Relaxed structures from a DFT study of a free-standing (101) film of 6 cation layers cut from rutile (P42/mnm) GeO2; at -2% biaxial strain, bare

They can include metastable forms, forms that only their symmetry keeps from distorting, and reference structures, such as a clean host or a free molecule. Many lattices were held, and may come from another functional. Learned potentials proposed many of the starting structures, and made any amorphous part.

A bulk crystal (GeO2), relaxed in r2SCAN+rVV10 with the lattice of the film's plane held:
{"group": "P2_1/c", "cell": {"a": 2.889, "b": 4.316, "c": 5.154, "beta": 122.38}, "sites": [["Ge", "2a", 0, 0, 0], ["O", "4e", 0.3086, 0.697, 0.3065]]}

A film (12 Ge and 24 O atoms), relaxed in r2SCAN+rVV10:
36
Lattice="4.3161 0 0 0 5.1541 0 0 0 27.8" pbc="T T F"
O 3.536 1.073 6.995
O 2.944 3.65 6.995
Ge 4.109 2.532 7.836
Ge 2.371 5.109 7.836
O 1.334 1.458 8.479
O 0.83 4.035 8.478
O 3.007 0.046 9.55
O 3.474 2.624 9.55
Ge 2.121 1.544 10.229
Ge 0.044 4.121 10.229
O 0.842 0.453 10.987
O 1.323 3.029 10.986
O 2.989 1.6 11.932
O 3.492 4.177 11.932
Ge 4.304 0.511 12.684
Ge 2.177 3.088 12.684
O 0.841 1.999 13.42
O 1.324 4.576 13.42
O 3.482 0.579 14.38
O 2.999 3.156 14.38
Ge 0.018 2.067 15.116
Ge 2.146 4.644 15.116
O 1.334 0.978 15.868
O 0.831 3.555 15.868
O 3.481 2.125 16.814
O 3 4.702 16.814
Ge 2.202 1.034 17.571
Ge 4.279 3.611 17.571
O 1.316 2.531 18.25
O 0.848 5.108 18.25
O 2.988 1.12 19.322
O 3.492 3.697 19.321
Ge 0.213 0.046 19.964
Ge 1.95 2.624 19.964
O 0.786 1.505 20.805
O 1.377 4.082 20.804
